Relaxed structures: amorphous Ge8P7Se54S31

A learned potential made each cell by melting and quenching, and DFT then relaxed it at 0 K.

A cell of the glass, with its volume free (Ge8P6S30Se52), relaxed in r2SCAN+rVV10:
96
Lattice="14.0566 0 0 0 14.0566 0 0 0 14.0566" pbc="T T T"
Se 0.951 5.806 0.323
Se 13.592 9.174 0.426
S 9.759 3.652 0.521
S 7.377 6.644 0.481
Se 13.179 12.613 1.221
Ge 8.262 2.194 1.405
Se 9.571 0.166 1.476
Se 5.069 0.938 1.673
Se 4.127 4.757 1.851
S 7.615 8.134 1.883
Se 12.916 0.75 1.957
Se 1.155 1.302 2.018
Se 12.053 6.067 2.352
P 0.244 6.134 2.492
S 9.455 11.281 2.539
Ge 5.236 2.934 2.967
Se 0.411 11.683 3.018
Se 1.019 8.12 3.239
Se 7.567 3.19 3.442
Se 6.202 11.491 3.422
P 9.26 13.172 3.485
Se 6.499 7.522 3.665
Ge 1.471 13.738 3.707
S 0.823 4.626 3.763
Ge 3.136 4.9 4.006
S 3.645 14.039 4.141
Se 9.368 9.872 4.235
S 7.311 13.279 4.229
S 11.522 9.257 4.349
Se 11.635 7.094 4.483
S 4.132 3.135 4.92
Ge 4.45 12.101 4.939
S 10.404 13.808 4.893
S 2.77 10.696 5.223
Se 8.163 6.789 5.274
Se 3.522 6.751 5.45
Se 1.312 7.518 5.494
Se 0.024 0.009 5.566
S 0.461 2.152 5.917
S 10.078 4.134 6.183
S 6.756 6.905 6.927
S 13.578 9.779 6.899
S 11.919 10.943 6.977
Se 11.505 2.685 7.059
Se 6.439 9.139 7.145
Se 7.285 1.333 7.162
Se 5.172 12.344 7.171
S 10.522 5.732 7.398
Ge 3.105 11.146 7.471
P 1.395 2.186 7.817
S 3.13 1.369 7.888
Se 8.842 13.619 7.977
Se 1.543 4.462 8.1
Se 1.21 12.361 8.235
Se 11.976 12.664 8.314
Se 13.645 8.104 8.446
S 9.407 9.781 8.497
Se 3.393 9.087 8.589
Se 10.357 2.652 9.107
S 14.005 1.459 9.153
Se 6.099 1.671 9.168
Se 7.246 9.646 9.241
P 10.127 4.911 9.33
Se 13.666 5.037 9.391
S 4.676 6.084 9.518
Ge 1.302 9.142 9.741
Se 7.958 4.53 9.767
S 7.786 13.143 9.837
Se 10.768 9.599 10.135
Se 0.845 11.383 10.351
S 7.617 0.967 10.626
S 11.056 6.087 10.586
Ge 0.211 3.109 10.718
Se 4.07 13.378 10.866
S 7.749 6.397 11.001
Se 11.078 11.775 11.037
P 5.674 6.491 11.105
Se 2.51 3.509 11.207
Se 4.369 11.211 11.605
Se 1.788 7.96 11.777
S 5.637 8.333 12.112
Se 2.124 14.005 12.073
S 11.308 1.501 12.483
S 9.948 3.017 12.635
Se 13.359 2.27 12.805
S 4.993 5.412 12.784
Se 2.762 1.989 13.011
Se 12.27 8.087 13.011
Se 8.473 10.321 13.109
Se 1.561 9.771 13.198
S 10.492 11.092 13.174
Se 12.981 5.69 13.32
Se 7.22 12.319 13.648
P 5.402 7.167 13.939
Se 5.124 11.408 13.851
Se 6.365 1.989 14.03

A cell of the glass, with its volume free (Ge8P8S31Se54), relaxed in r2SCAN+rVV10:
101
Lattice="14.3857 0 0 0 14.3857 0 0 0 14.3857" pbc="T T T"
Se 8.514 13.383 0.114
Se 10.391 9.704 0.241
Se 3.503 10.211 0.23
P 11.069 4.521 0.264
S 0.453 6.337 0.315
S 5.613 1.58 0.568
S 11.89 12.838 0.699
Ge 13.441 11.254 0.887
Se 2.554 6.839 1.202
S 11.328 1.516 1.336
Se 12.399 9.164 1.322
Se 7.325 11.709 1.41
Se 7.506 7.411 1.587
S 2.211 8.935 1.594
S 1.619 13.312 1.597
Se 1.429 2.437 1.693
S 3.326 3.61 1.729
Ge 9.462 10.917 2.048
P 9.824 2.47 2.527
Se 10.656 4.627 2.536
S 10.947 12.599 2.497
Se 0.5 11.769 2.718
Se 5.746 8.364 2.816
P 9.234 7.586 3.056
S 13.583 1.336 3.802
P 1.037 1.896 3.833
Se 7.957 14.158 3.897
Se 9.188 9.652 4.026
Se 0.39 7.512 4.41
S 10.533 1.812 4.458
Se 5.708 13.995 4.63
S 8.501 6.602 4.777
Ge 6.354 7.268 4.819
Se 2.367 0.379 4.942
S 1.621 3.634 4.851
Se 12.441 7.505 4.973
Se 1.458 9.511 4.955
P 8.567 1.529 5.214
S 7.441 3.075 5.182
S 5.226 5.402 5.291
Se 12.183 5.27 5.544
Se 3.258 6.366 5.571
Se 5.576 11.948 5.671
Se 12.64 10.993 5.868
Se 10.597 12.215 5.87
Se 14.176 12.767 6.041
Ge 2.502 2.253 6.421
S 5.976 8.702 6.508
Se 4.735 2.225 7.07
Se 9.056 0.536 7.238
Ge 3.925 8.04 7.158
Se 2.281 9.751 7.154
Se 9.327 11.032 7.43
S 12.318 0.464 7.877
Se 12.549 5.109 7.865
Se 5.895 12.593 8.017
Se 0.906 2.771 8.088
Se 14.181 13.514 8.227
Se 6.731 4.982 8.357
Se 4.553 4.095 8.554
Se 10.113 7.84 8.638
S 13.786 8.843 8.649
Se 7.49 1.207 8.863
Se 10.471 5.523 8.89
Se 0.565 7.039 9.065
S 4.079 7.233 9.29
Se 5.198 10.797 9.284
Se 7.074 9.302 9.433
Se 12.138 1.845 9.488
Se 9.727 11.894 9.585
S 3.557 0.471 9.823
Ge 11.924 8.725 9.945
Ge 1.928 2.01 10.082
Se 11.855 11.122 10.164
Se 1.879 11.735 10.229
Se 2.347 8.086 10.3
Se 8.635 2.46 10.432
Se 7.559 4.657 10.48
P 2.304 13.632 11.003
S 11.425 0.385 11.129
S 0.652 0.554 11.232
S 2.542 3.856 11.202
S 7.721 9.624 11.549
Se 0.57 4.775 11.606
Se 12.552 7.259 11.764
S 10.555 6.391 12.227
Se 4.66 5.913 12.437
S 7.428 7.88 12.511
Se 7.092 13.611 12.649
S 12.058 1.393 12.793
Se 6.596 1.501 12.915
Se 3.431 13.607 12.958
S 5.443 7.789 13.218
S 0.151 11.399 13.31
S 0.343 4.542 13.839
P 10.224 1.371 13.883
Se 9.2 3.426 13.854
S 5.567 4.458 13.915
P 4.114 2.91 14.25
Ge 2.093 12.057 14.187
S 10.331 6.483 14.263

A cell of the glass, with its volume free (Ge8P6S31Se54), relaxed in r2SCAN+rVV10:
99
Lattice="14.3404 0 0 0 14.3404 0 0 0 14.3404" pbc="T T T"
Se 5.59 3.449 0.032
Se 4.815 13.221 0.141
Se 1.239 9.927 0.313
Se 4.791 5.6 0.507
S 12.48 11.645 0.681
Se 11.142 1.911 0.893
Se 4.713 11.043 1.041
Se 9.024 12.987 1.191
Se 13.57 6.332 1.252
Se 11.253 6.803 1.576
Se 4.445 2.171 1.666
Se 6.373 8.495 1.852
Se 2.597 10.808 2.011
Se 2.072 5.109 2.436
P 6.308 1.123 2.533
S 2.427 7.291 2.582
S 9.802 1.762 2.652
Se 8.164 5.368 2.658
S 12.803 11.739 2.685
S 13.877 3.003 2.802
P 14.197 4.912 2.896
Se 7.567 10.082 3.092
Se 12.955 13.895 3.21
Se 9.879 13.967 3.201
S 6.051 5.089 3.268
Se 9.654 8.991 3.358
S 5.352 13.83 3.428
Ge 5.631 7.235 3.751
S 0.777 14.138 3.801
Se 7.087 2.199 4.37
Ge 8.818 6.948 4.371
Se 3.429 7.615 4.532
S 12.379 7.265 4.558
Se 3.847 0.359 4.814
S 13.68 5.742 4.8
S 6.985 7.559 5.489
S 0.581 0.546 5.668
Se 11.644 2.918 5.706
Ge 5.186 2.103 5.791
Se 10.303 5.969 5.881
Se 5.32 10.89 5.914
Se 0.172 11.345 6.043
Se 3.93 4.079 6.126
Se 9.953 10.739 6.129
Se 11.021 0.734 6.209
Se 8.233 4.81 6.929
Se 6.322 12.758 6.923
P 0.614 13.145 6.952
Se 0.829 7.411 7.129
Se 8.89 1.223 7.29
S 9.066 9.167 7.356
Se 3.897 10.128 7.667
S 4.456 8.024 7.768
S 5.695 1.46 7.946
Se 12.165 3.609 7.883
Se 12.155 7.977 7.881
Se 0.19 3.386 8
Se 9.878 12.321 7.998
Se 2.666 13.343 7.97
S 9.1 3.24 8.171
P 3.467 3.392 8.344
S 13.634 13.952 8.435
Ge 0.834 5.532 8.683
Se 7.549 12.024 8.73
S 0.991 8.869 8.804
S 5.467 3.208 9.003
Se 6.335 7.982 9.019
P 10.381 8.902 8.972
Se 3.054 5.315 9.483
Se 11.2 10.998 9.603
P 13.537 8.241 9.666
S 14.078 12.771 10.044
Ge 1.896 13.396 10.228
S 9.395 7.934 10.316
S 13.901 6.33 10.41
Se 9.79 0.248 10.456
Se 5.965 6.521 10.765
Se 5.485 0.058 10.903
S 2.186 1.185 10.864
S 12.857 9.379 11.118
Se 10.399 4.499 11.153
S 11.773 2.782 11.46
S 2.71 11.799 11.547
Ge 7.725 14.052 11.614
Se 6.167 10.762 11.659
S 13.682 3.435 11.778
S 4.493 7.668 12.057
Ge 4.723 12.553 12.218
S 10.784 13.69 12.258
Se 8.154 11.801 12.387
Se 3.346 6.104 13.015
Se 2.409 1.07 13.069
Se 9.297 5.029 13.137
S 7.89 1.248 13.246
Se 10.385 7.024 13.77
S 0.4 1.064 13.928
Se 14.106 3.207 13.937
Se 0.085 11.828 13.946
Ge 9.777 0.368 14.038

A cell of the glass, with its volume free (Ge8P8S31Se54), relaxed in r2SCAN+rVV10:
101
Lattice="14.3971 0 0 0 14.3971 0 0 0 14.3971" pbc="T T T"
Se 6.22 12.272 0.046
Se 0.271 0.191 0.237
Se 13.753 2.321 0.265
Se 8.679 6.412 0.263
Se 12.345 6.987 0.501
Se 12.507 9.295 0.466
S 10.036 11.846 0.542
S 5.646 9.024 1.292
Se 13.395 13.044 1.526
Se 10.754 3.803 1.567
Se 10.432 9.964 1.553
S 0.551 3.576 1.772
Se 1.456 7.262 1.84
Se 4.957 0.344 2.104
S 5.631 5.278 2.092
Se 6.947 1.45 2.216
P 13.867 6.682 2.216
P 5.58 12.243 2.238
Ge 7.842 5.709 2.347
Se 1.078 10.288 2.686
S 13.696 4.659 2.951
S 7.476 12.488 3.089
Se 9.064 3.814 3.205
Se 0.528 12.514 3.249
Se 12.383 0.795 3.464
P 5.209 3.978 3.706
S 8.121 7.46 3.738
S 12.9 7.601 3.807
Se 3.112 4.91 4.099
Se 11.203 13.236 4.216
Ge 0.112 9.047 4.481
Se 1.395 1.306 4.894
S 4.947 7.711 5
P 6.695 6.955 5.194
Se 12.189 2.316 5.262
Se 6.695 4.641 5.337
Ge 6.833 12.579 5.259
S 4.942 13.751 5.476
Se 8.294 1.304 5.55
Ge 2.517 3.297 5.698
S 10.772 6.178 5.834
Se 1.781 7.972 5.762
Se 13.321 10.49 6.032
Se 2.212 11.607 5.995
S 6.115 10.643 6.089
P 14.013 1.424 6.236
Se 11.3 13.471 6.59
Se 8.429 13.557 6.725
Ge 4.427 11.963 6.751
Se 13.711 13.716 6.847
Se 0.783 4.436 6.912
Se 4.427 2.725 6.957
S 9.189 5.785 7.008
Se 7.825 7.56 7.077
Se 9.306 2.583 7.159
P 1.9 9.727 7.212
Se 12.374 6.893 7.262
S 0.13 2.562 7.904
S 14.325 9.879 7.915
Se 11.107 8.537 8.331
Se 7.47 3.101 8.618
S 3.205 9.432 8.599
Se 3.532 1.361 8.725
S 8.836 10.996 8.697
S 5.247 14.334 8.933
S 4.486 12.463 8.955
Se 3.987 5.338 9.186
S 11.208 13.283 9.524
S 11.821 2.267 9.649
S 4.892 7.111 10.1
Se 10.267 7.245 10.103
P 9.825 11.985 10.069
Se 1.176 13.173 10.138
Se 8.756 3.526 10.54
Se 9.999 1.548 10.675
Se 2.408 4.563 10.809
Se 5.439 2.16 11.327
Se 13.271 2.597 11.279
S 13.347 6.288 11.327
S 13.945 12.135 11.289
Se 6.42 6.248 11.433
Se 2.052 0.382 11.545
S 10.732 10.7 11.527
S 11.819 7.575 11.638
S 0.165 10.262 11.624
Se 8.316 13.037 11.596
Ge 4.092 3.832 12.329
Se 12.519 4.487 12.411
S 4.738 9.737 12.411
Ge 9.122 11.302 12.941
Se 3.615 13.472 12.857
S 7.798 9.475 13.025
S 5.174 5.639 13.161
Se 2.963 8.734 13.237
Se 6.659 1.595 13.301
Se 1.28 10.292 13.59
Se 8.018 4.284 13.872
Ge 4.537 0.872 14.115
P 6.053 9.98 14.077
Se 3.104 2.791 14.231
S 9.831 2.933 14.192

A cell of the glass, with its volume free (Ge8P6S31Se54), relaxed in r2SCAN+rVV10:
99
Lattice="14.41 0 0 0 14.41 0 0 0 14.41" pbc="T T T"
Se 2.893 11.198 0.026
Se 11.844 9.042 0.051
Se 10.253 4.627 0.338
S 6.842 3.4 0.808
Se 2.136 4.81 0.814
Ge 8.366 1.726 0.879
S 4.498 14.262 0.944
Se 10.637 2.449 1.145
S 3.177 2.89 1.159
Se 9.853 12.057 1.23
Se 6.168 11.037 1.276
P 4.335 12.388 1.33
Se 13.323 12.793 1.323
S 13.773 6.944 2.096
Se 1.134 8.251 2.076
Se 9.4 5.844 2.191
Se 5.545 6.651 2.213
Se 12.018 8.256 2.269
Ge 7.8 12.461 2.345
Ge 7.196 4.924 2.411
Se 7.427 0.375 2.622
Se 12.063 14.041 2.838
S 3.941 2.97 3.046
Se 3.767 11.811 3.455
S 2.166 13.269 3.727
S 13.612 0.433 4.22
Se 9.14 3.27 4.207
S 1.677 8.416 4.21
S 2.421 2.289 4.261
Se 8.648 8.101 4.364
S 7.114 4.198 4.533
Se 5.014 7.049 4.485
S 13.461 11.113 4.495
Se 8.211 11.846 4.628
Se 2.744 6.568 4.802
Se 7.052 9.816 4.782
P 3.116 0.371 4.93
Se 5.165 0.219 5.191
Se 9.003 1.251 5.344
Ge 13.524 13.088 5.604
Se 3.883 9.99 6.187
Se 8.702 6.712 6.253
Se 12.936 9.853 6.302
S 11.43 13.351 6.388
S 1.913 0.489 6.705
Se 14.211 2.775 6.893
Se 3.62 3.938 6.864
Se 14.114 6.285 7.148
Se 0.98 12.918 7.117
Se 12.607 4.505 7.24
S 9.949 1.883 7.263
Se 10.634 7.249 7.46
Ge 11.376 11.469 7.529
S 0.05 10.031 7.772
Se 6.106 12.441 7.815
Se 9.218 10.553 7.852
P 4.782 10.582 7.97
Ge 1.595 3.766 8.141
Se 8.484 3.11 8.311
Se 5.96 8.823 8.737
Se 5.215 1.315 8.818
Se 4.638 4.882 8.77
S 0.914 5.763 8.92
Se 9.947 8.744 9.148
Se 3.202 11.241 9.419
Se 7.378 1.495 9.624
Se 12.495 11.799 9.585
S 11.787 0.874 9.814
S 6.793 12.335 9.91
S 2.275 2.568 9.958
P 4.329 3.034 10.06
Se 10.786 13.341 10.18
P 6.861 9.3 10.896
S 12.293 4.987 10.994
Ge 4.848 11.943 10.984
S 6.544 7.217 11.264
Se 13.533 9.487 11.491
S 0.976 12.578 11.46
S 13.833 2.41 11.621
Se 2.322 8.011 11.61
Se 10.647 3.631 11.694
P 11.801 1.644 11.791
Se 5.037 3.29 12.001
S 2.991 5.982 11.952
S 4.233 13.821 11.979
S 5.326 10.109 12.175
S 13.701 4.337 12.299
Se 13.758 11.559 12.6
Se 0.268 7.973 12.838
Se 8.121 0.95 13.02
Ge 2.418 13.11 13.077
Se 10.505 7.607 13.24
S 6.998 7.046 13.321
S 7.565 13.239 13.349
S 9.168 12.036 13.488
Se 8.377 8.62 13.792
Se 13.803 0.023 14.084
Se 3.727 6.075 14.067
S 1.542 0.338 14.349

A cell of the glass, with its volume free (Ge8P8S31Se54), relaxed in r2SCAN+rVV10:
101
Lattice="14.3827 0 0 0 14.3827 0 0 0 14.3827" pbc="T T T"
S 7.615 13.315 0.456
Se 4.208 3.138 0.623
S 10.562 0.55 0.721
S 6.618 7.672 0.672
P 5.206 6.126 0.857
S 0.204 2.147 1.274
S 12.883 8.171 1.725
S 6.605 0.082 1.798
S 0.854 4 1.756
Se 8.975 4.953 1.786
Se 1.74 0.856 2.231
Se 1.274 10.37 2.249
Se 11.521 1.623 2.365
P 13.496 9.802 2.54
Se 7.224 11.135 2.464
Se 12.194 11.734 2.458
S 5.002 5.653 2.71
Se 3.723 12.514 2.667
P 5.793 12.876 2.979
S 10.578 5.496 3.157
Se 10.265 7.625 3.734
S 6.21 9.707 3.83
Se 4.602 2.105 3.94
Se 9.759 1.955 3.993
Se 0.608 4.061 3.989
Ge 1.263 1.765 4.388
Se 11.374 10.889 4.565
Se 13.539 9.968 4.848
S 6.273 13.447 4.903
S 13.69 1.008 5.157
Se 6.596 2.264 5.154
Se 7.229 4.533 5.186
S 8.694 7.585 5.255
Se 3.06 11.282 5.279
S 14.13 13.39 5.388
Se 3.16 6.01 5.459
Se 3.18 1.154 5.64
Se 12.905 6.394 5.613
S 4.745 7.494 5.771
S 6.698 10.112 5.779
Ge 5.234 11.793 6.087
Se 10.282 1.329 6.164
Se 8.811 13.443 6.878
Se 11.74 7.857 7.035
Se 14.329 5.299 7.13
Se 9.691 6.793 7.133
Ge 6.381 5.096 7.296
Se 1.751 6.749 7.29
Se 2.485 10.094 7.341
S 14.177 13.107 7.4
Se 11.243 3.388 7.483
S 5.795 7.243 7.545
Se 9.318 10.711 7.677
Se 4.261 4.011 7.765
Se 1.703 13.938 8.156
Se 5.289 12.522 8.329
P 13.099 2.529 8.378
Se 11.399 11.289 8.649
Ge 2.971 11.957 8.655
S 7.807 4.387 8.886
Se 8.931 14.183 9.077
Se 8.714 8.986 9.347
Se 0.129 8.753 9.428
S 12.535 0.91 9.741
P 4.728 3.663 9.906
Se 5.152 1.497 10.02
S 13.255 3.833 10.105
Ge 9.961 12.296 10.206
Se 6.504 4.883 10.597
Se 3.745 8.16 10.755
S 2.646 11.608 10.848
S 13.625 11.931 10.878
S 1.212 1.512 10.991
Se 13.203 7.516 10.963
Ge 1.795 9.527 10.977
Se 3.08 4.621 11.102
Se 8.445 10.619 11.066
P 13.36 2.073 11.276
Se 7.055 13.499 11.429
Se 11.361 8.849 11.528
Se 6.863 1.456 11.714
S 10.784 13.306 12.113
P 1.914 2.995 12.203
Se 10.309 3.091 12.31
P 12.456 12.085 12.398
S 0.641 4.217 13.02
S 6.496 8.073 13.042
Ge 4.273 8.423 13.027
S 0.857 9.054 12.982
Se 3.398 1.726 13.366
S 11.243 4.777 13.412
Se 11.855 10.149 13.438
Se 6.067 12.625 13.399
Se 1.302 12.849 13.653
Se 9.17 1.906 13.975
Se 6.026 4.365 14.022
Se 9.59 6.013 14.139
S 4.004 10.349 14.157
S 3.432 6.782 14.338
Ge 1.783 10.582 14.294
Se 13.474 13.11 14.275
